Relaxed structures from a DFT study of these cases:
- Sn on Ga's site with added H near the interface of amorphous SiO2 on amorphous InGaZnO4
- Sn on Ga's site near the interface of amorphous SiO2 on amorphous InGaZnO4

They can include metastable forms and reference structures, such as a clean host or a free molecule. Learned potentials proposed many of the starting structures, and made any amorphous part.

A periodic cell (Ga19HIn20O150Si35SnZn20, charge +2), relaxed in r2SCAN:
246
Lattice="11 0 0 0 11 0 0 0 26.3236" pbc="T T T"
Si 9.354 10.11 0.093
O 4.725 10.214 0.245
O 7.664 9.913 0.259
O 6.745 1.844 0.388
O 9.767 0.566 0.511
Zn 0.567 5.71 0.461
O 1.629 7.433 0.535
Zn 8.842 2.166 0.604
O 4.683 3.705 0.565
O 2.159 2.494 0.708
Ga 6.315 0.127 0.774
O 2.057 10.39 0.823
In 5.459 5.704 0.891
O 9.659 5.94 0.868
O 10.141 9.06 1.087
O 6.736 7.36 1.327
In 8.915 7.535 1.788
Ga 0.974 8.788 1.832
Zn 2.981 3.866 1.966
In 1.846 1.035 2.191
O 9.013 3.277 2.161
O 1.068 4.737 2.176
Zn 4.46 9.471 2.503
O 6.056 10.767 2.532
O 4.29 5.412 2.649
Ga 10.656 3.654 2.834
O 2.644 8.492 2.825
O 5.96 2.788 3.145
O 10.889 7.493 3.057
O 0.7 10.277 3.153
O 0.415 2.062 3.331
O 3.46 10.972 3.312
Zn 7.831 2.515 3.434
O 3.116 2.563 3.456
Zn 6.566 7.378 3.482
O 8.183 8.522 3.518
Zn 3.566 6.995 3.685
Ga 5.465 4.428 3.77
O 6.977 5.528 3.774
Zn 0.793 5.93 3.828
Zn 7.452 10.286 3.851
In 5.047 1.153 4.032
O 5.037 8.284 4.119
O 8.526 0.871 4.211
Ga 2.211 9.891 4.176
O 10.297 4.602 4.463
In 10.61 0.62 4.623
In 9.871 8.169 4.772
O 2.375 6.143 4.93
Ga 2.557 2.178 5.178
In 8.299 4.996 5.342
O 6.231 10.846 5.301
O 1.712 0.531 5.417
O 4.747 4.58 5.449
O 7.25 3.193 5.55
O 2.654 9.012 5.695
O 10.274 9.884 5.732
O 4.254 1.829 5.912
Zn 5.11 9.286 5.891
O 8.543 6.977 6.004
O 0.178 7.085 6.1
Zn 10.854 3.632 6.197
In 7.921 1.282 6.337
O 10.091 1.854 6.294
O 1.849 3.536 6.271
Ga 3.131 4.964 6.284
Ga 1.92 7.53 6.505
H 7.093 7.48 6.532
Ga 5.624 3.531 6.758
O 6.391 7.949 7.09
O 9.438 4.688 7.215
In 2.084 10.467 7.294
O 2.985 6.366 7.445
O 4.345 10.084 7.538
O 6.165 1.871 7.599
Sn 9.933 6.623 7.601
Zn 10.003 9.982 7.635
Ga 4.584 0.915 7.682
O 6.617 4.948 7.665
O 8.1 10.679 7.696
O 4.012 3.907 7.895
O 2.818 1.239 8.224
O 1.567 8.593 8.172
Ga 7.505 9.03 8.152
Zn 10.4 1.689 8.327
O 0.372 0.018 8.434
O 9.22 8.284 8.421
O 8.534 2.252 8.471
Ga 2.427 3.011 8.455
Zn 5.699 6.523 8.535
Ga 7.941 4.013 8.642
O 0.598 3.219 8.796
O 0.398 6.077 8.845
Ga 6.913 1.429 9.396
In 2.333 6.974 9.424
O 4.388 7.635 9.481
O 5.11 0.682 9.657
Ga 10.789 4.57 9.768
O 8.961 5.064 9.818
O 6.851 9.082 9.832
O 6.653 3.284 9.932
Zn 4.858 4.046 9.914
In 4.773 9.604 9.875
Zn 0.925 9.663 10.001
O 3.152 3.042 10.254
O 6.286 6.094 10.489
O 3.504 5.56 10.6
O 2.845 10.135 10.746
O 10.337 10.412 10.827
O 7.724 0.712 10.89
In 3.122 1.139 10.984
O 1.398 8.018 11.084
In 8.422 9.668 11.101
Ga 7.952 5.867 11.258
O 9.776 2.632 11.383
O 0.55 4.989 11.38
Ga 4.781 6.711 11.405
Zn 2.381 4.266 11.562
O 8.966 7.337 11.702
Ga 10.568 0.983 11.811
In 7.735 2.63 11.867
O 1.269 1.675 11.955
O 4.761 8.514 12.052
O 5.689 2.528 12.345
In 0.167 6.939 12.381
O 7.641 4.636 12.588
Zn 10.558 3.888 12.683
In 2.696 8.961 12.778
O 3.588 1.114 13.047
O 7.616 9.492 13
O 4.577 5.714 13.105
O 9.903 0.107 13.369
O 2.206 6.883 13.396
Si 5.091 1.542 13.53
O 2.449 4.182 13.485
O 5.912 0.141 13.643
Zn 8.538 7.874 13.638
Ga 5.757 9.194 13.576
O 10.224 5.56 13.671
O 10.434 8.452 13.677
O 1.368 10.252 13.733
Zn 7.881 0.216 13.944
In 5.976 4.211 13.929
Si 3.117 5.631 13.926
In 1.889 2.028 14.005
O 8.199 2.13 14.047
Si 10.831 9.96 14.118
O 10.839 2.697 14.158
O 6.578 7.68 14.373
O 4.065 9.216 14.526
O 5.09 2.528 14.783
Si 9.454 2.588 15.009
Si 9.754 5.5 15.221
O 8.636 6.693 15.42
O 9.084 4.072 15.549
O 3.427 5.662 15.507
O 6.389 5.26 15.577
Si 6.968 6.721 15.634
O 10.366 10.095 15.68
O 2.104 2.042 15.976
Si 4.035 9.688 16.103
O 0.036 5.73 16.151
O 9.704 1.594 16.25
O 5.388 10.557 16.284
O 7.893 10.792 16.421
O 2.731 10.537 16.497
Si 9.502 0.044 16.661
Si 3.583 5.107 17.032
O 6.609 7.425 17.034
Si 2.458 1.02 17.144
O 4.39 3.732 17.058
O 4.172 8.452 17.118
Si 6.508 0.172 17.251
O 6.303 1.768 17.394
O 2.082 4.934 17.634
Si 0.579 5.524 17.65
Si 4.958 2.523 17.938
Si 5.228 7.497 17.887
O 3.78 1.416 18.015
O 4.444 6.098 17.988
O 1.242 0.953 18.205
O 9.903 10.78 18.189
O 0.585 7.007 18.302
O 10.577 4.563 18.491
O 6.497 10.51 18.732
Si 10.906 0.731 19.056
O 10.056 2.087 19.305
O 5.722 8.063 19.33
O 5.364 3.1 19.405
O 2.622 8.089 19.633
Si 1.163 7.391 19.744
Si 10.341 3.598 19.766
Si 5.872 9.587 19.903
O 4.35 9.969 20.327
O 3.138 4.059 20.413
O 0.287 0.057 20.465
O 0.175 8.425 20.497
Si 4.716 3.869 20.649
O 1.322 6.047 20.619
O 0.669 3.525 20.676
O 9.123 4.158 20.715
O 5.304 5.371 20.87
Si 3.349 8.829 20.882
Si 1.785 4.585 21.092
Si 0.628 9.748 21.327
O 6.707 9.7 21.278
O 2.196 9.593 21.722
O 4.082 7.672 21.781
O 4.953 3.016 22.006
Si 5.04 6.404 22.082
Si 8.832 3.949 22.287
O 7.534 3.036 22.535
O 6.502 6.947 22.483
O 1.952 4.684 22.696
O 10.843 9.831 22.718
O 6.061 0.81 22.806
Si 6.747 10.346 22.779
O 8.924 8.024 22.887
Si 6.098 2.405 22.955
O 10.168 3.359 22.978
O 8.563 5.378 23.12
O 8.333 10.606 23.055
O 4.409 5.538 23.336
Si 7.875 6.876 23.273
Si 9.441 9.493 23.385
Si 2.971 4.998 23.888
O 6.117 9.41 23.93
O 5.764 2.81 24.497
Si 10.63 3.337 24.531
O 0.796 2.241 24.768
O 3.02 3.626 24.771
O 2.44 6.259 24.788
O 7.609 6.922 24.897
O 9.688 9.487 24.975
O 10.997 4.822 25.112
O 2.896 9.03 25.108
O 3.06 0.862 25.181
O 9.198 3.084 25.301
Si 2.288 2.312 25.412
In 8.76 5.173 25.537
Si 2.83 7.515 25.73
In 6.251 8.412 25.691
Si 3.159 10.415 25.94
Si 5.967 3.152 26.052
O 6.921 4.483 26.25
O 4.402 7.256 26.222

A periodic cell (Ga19HIn20O150Si35SnZn20, charge +2), relaxed in r2SCAN:
246
Lattice="11 0 0 0 11 0 0 0 26.3236" pbc="T T T"
Si 9.312 10.038 0.132
O 7.611 9.921 0.212
O 4.638 10.218 0.335
O 6.718 1.834 0.377
O 9.749 0.497 0.531
O 4.667 3.705 0.546
Zn 0.476 5.672 0.535
O 1.59 7.361 0.549
Zn 8.836 2.111 0.591
Ga 6.274 0.116 0.742
O 2.157 2.513 0.706
In 5.486 5.731 0.849
O 9.568 5.927 0.924
O 1.951 10.362 0.913
O 6.705 7.401 1.16
O 10.009 8.98 1.187
Zn 3.115 3.859 1.943
In 8.689 7.45 1.908
Ga 0.904 8.627 1.866
In 1.934 1.067 2.176
O 9.117 3.18 2.175
O 1.145 4.66 2.176
O 6.085 10.857 2.536
Zn 4.597 9.449 2.572
O 4.497 5.379 2.667
Ga 10.757 3.56 2.835
O 2.656 8.434 2.856
O 10.91 7.32 2.967
O 6.112 2.89 3.22
O 3.461 10.941 3.292
O 0.485 1.938 3.394
O 3.188 2.518 3.412
Zn 7.97 2.538 3.536
Zn 3.828 6.997 3.535
O 0.523 9.931 3.474
O 8.217 8.538 3.693
Ga 5.743 4.57 3.845
Zn 0.894 5.867 3.821
Zn 7.432 10.294 3.852
In 5.07 1.236 3.983
O 7.146 5.783 4.082
O 5.149 8.324 4.179
Ga 2.267 9.829 4.163
O 8.609 0.811 4.284
O 10.417 4.541 4.45
In 10.128 8.372 4.59
In 10.651 0.508 4.763
O 2.636 6.027 4.771
Zn 6.846 7.568 4.891
Ga 2.569 2.128 5.135
O 6.237 10.924 5.297
O 1.717 0.483 5.429
O 4.888 4.563 5.478
In 8.557 5.162 5.524
O 7.47 3.313 5.576
O 2.824 9.085 5.736
O 0.521 7.204 5.811
O 4.218 1.749 5.87
Zn 5.031 9.425 5.955
Zn 10.971 3.495 6.054
O 8.986 7.156 6.111
Ga 2.304 7.391 6.055
O 1.915 3.531 6.168
O 10.334 9.731 6.187
In 7.913 1.343 6.322
Ga 3.253 4.864 6.299
O 10.147 1.775 6.361
Ga 5.812 3.654 6.798
O 6.336 8.039 6.88
O 9.678 4.512 7.234
In 2.004 10.528 7.344
O 3.016 6.375 7.366
O 6.162 1.966 7.543
H 10.238 5.256 7.52
Sn 10.532 7.759 7.473
O 4.226 10.175 7.609
Ga 4.556 1.013 7.666
O 6.775 5.031 7.686
O 7.844 10.829 7.823
O 4.068 3.96 7.896
Ga 7.445 9.007 7.981
Zn 9.772 10.515 8.014
O 2.804 1.337 8.244
O 1.29 8.681 8.224
Zn 10.509 1.972 8.417
Zn 5.773 6.684 8.44
O 8.579 2.277 8.458
O 0.405 0.244 8.568
Ga 2.523 3.101 8.571
O 0.294 6.261 8.624
O 9.193 8.639 8.63
Ga 7.953 4.001 8.738
O 0.72 3.449 8.852
Ga 6.978 1.32 9.31
In 2.313 7.028 9.328
O 4.348 7.662 9.406
O 5.141 0.715 9.607
Ga 10.781 4.831 9.682
O 6.777 8.955 9.695
In 4.766 9.639 9.799
O 6.682 3.21 9.925
O 8.952 5.029 9.888
Zn 4.96 4.11 10.017
Zn 0.935 9.722 10.107
O 3.266 3.087 10.333
O 6.185 5.985 10.451
O 3.387 5.634 10.565
O 2.856 10.156 10.723
O 7.726 0.614 10.841
O 10.292 10.371 10.832
In 3.147 1.158 10.997
In 8.384 9.518 10.968
O 1.404 8.009 11.067
O 0.515 5.061 11.331
Ga 7.883 5.841 11.253
O 9.735 2.562 11.369
Ga 4.709 6.723 11.353
Zn 2.336 4.31 11.543
O 8.892 7.319 11.667
Ga 10.547 0.944 11.805
In 7.697 2.553 11.829
O 1.257 1.652 11.918
O 4.745 8.5 12.02
O 5.657 2.487 12.323
In 0.185 6.941 12.405
Zn 10.482 3.885 12.592
O 7.603 4.587 12.559
In 2.708 8.951 12.772
O 7.584 9.463 12.902
O 3.562 1.09 13.069
O 4.546 5.688 13.057
O 9.906 0.091 13.38
O 2.196 6.884 13.405
Si 5.073 1.518 13.531
O 2.407 4.187 13.463
Ga 5.754 9.181 13.543
O 5.903 0.121 13.631
O 10.198 5.538 13.638
Zn 8.503 7.865 13.607
O 10.393 8.428 13.658
O 1.349 10.201 13.709
Zn 7.888 0.181 13.82
In 5.965 4.194 13.912
Si 3.105 5.619 13.911
In 1.855 2.049 13.981
O 8.174 2.095 14.009
O 10.808 2.702 14.094
Si 10.817 9.927 14.114
O 6.58 7.685 14.366
O 4.069 9.195 14.507
O 5.081 2.519 14.771
Si 9.435 2.555 14.962
Si 9.734 5.465 15.193
O 8.622 6.663 15.402
O 9.058 4.037 15.511
O 3.43 5.642 15.486
O 6.358 5.259 15.552
Si 6.959 6.711 15.624
O 10.353 10.046 15.674
O 2.07 2.025 15.954
O 0.015 5.696 16.125
Si 4.033 9.675 16.084
O 9.704 1.555 16.195
O 5.381 10.546 16.271
O 7.884 10.76 16.44
O 2.724 10.524 16.458
Si 9.491 0.013 16.642
O 4.382 3.721 17.047
Si 3.577 5.097 17.017
O 6.603 7.411 17.026
Si 2.446 1.001 17.116
O 4.165 8.441 17.102
Si 6.5 0.156 17.247
O 6.298 1.755 17.377
O 2.071 4.931 17.608
Si 0.561 5.504 17.628
Si 4.951 2.506 17.919
Si 5.219 7.489 17.878
O 3.772 1.399 17.979
O 4.434 6.09 17.974
O 1.248 0.917 18.195
O 9.909 10.75 18.166
O 0.551 6.984 18.288
O 10.572 4.529 18.467
O 6.458 10.509 18.734
Si 10.909 0.693 19.039
O 10.058 2.05 19.274
O 5.707 8.057 19.322
O 5.35 3.072 19.392
O 2.585 8.079 19.622
Si 10.336 3.56 19.74
Si 1.131 7.367 19.733
Si 5.846 9.578 19.906
O 4.322 9.945 20.338
O 3.122 4.028 20.394
O 0.273 0.019 20.452
O 0.142 8.387 20.507
Si 4.699 3.841 20.635
O 1.306 6.015 20.593
O 0.656 3.492 20.66
O 9.112 4.102 20.685
O 5.282 5.344 20.854
Si 3.315 8.805 20.88
Si 1.77 4.556 21.073
Si 0.593 9.715 21.334
O 6.692 9.701 21.277
O 2.161 9.555 21.731
O 4.05 7.639 21.763
O 4.94 2.992 21.993
Si 5.019 6.38 22.064
Si 8.823 3.911 22.259
O 6.485 6.937 22.438
O 7.526 2.998 22.515
O 1.937 4.659 22.676
O 10.8 9.825 22.722
O 6.04 0.794 22.821
Si 6.708 10.323 22.79
Si 6.086 2.39 22.947
O 8.913 7.998 22.87
O 10.154 3.339 22.978
O 8.555 5.351 23.049
O 8.284 10.552 23.135
Si 7.867 6.834 23.215
O 4.394 5.518 23.325
Si 9.421 9.451 23.421
Si 2.949 4.982 23.871
O 6.014 9.389 23.909
O 5.752 2.819 24.484
Si 10.589 3.329 24.539
O 0.758 2.239 24.789
O 2.996 3.601 24.75
O 2.397 6.248 24.75
O 7.588 6.865 24.831
O 9.687 9.407 25.015
O 10.945 4.816 25.137
O 2.982 0.82 25.238
O 2.804 9.018 25.177
O 9.159 3.068 25.303
Si 2.256 2.302 25.412
In 8.743 5.18 25.546
In 6.254 8.375 25.633
Si 2.781 7.474 25.731
Si 5.955 3.144 26.043
Si 3.077 10.386 26.023
O 4.348 7.224 26.199
O 6.918 4.461 26.262
